Relaxed structures from a DFT study of gaseous RhI2; name: rhodium diiodide

They can include metastable forms and fragments. An ion may have rearranged or come apart. Learned potentials proposed many of the starting structures.

The neutral form of RhI2 (2 I and 1 Rh atoms, quartet), relaxed in ωB97X-D3(BJ):
3
pbc="F F F"
Rh 0 0 0
I 2.368 -0.139 0.817
I -2.368 0.139 -0.816

The cation of RhI2 (2 I and 1 Rh atoms, charge +1, triplet), relaxed in ωB97X-D3(BJ):
3
pbc="F F F"
Rh 0.041 -1.074 1.085
I 0.522 1.417 0.308
I -0.563 -0.343 -1.393

The anion of RhI2 (2 I and 1 Rh atoms, charge -1, triplet), relaxed in ωB97X-D3(BJ):
3
pbc="F F F"
Rh 0.001 0.004 -0.001
I 2.454 -0.138 0.844
I -2.455 0.133 -0.843
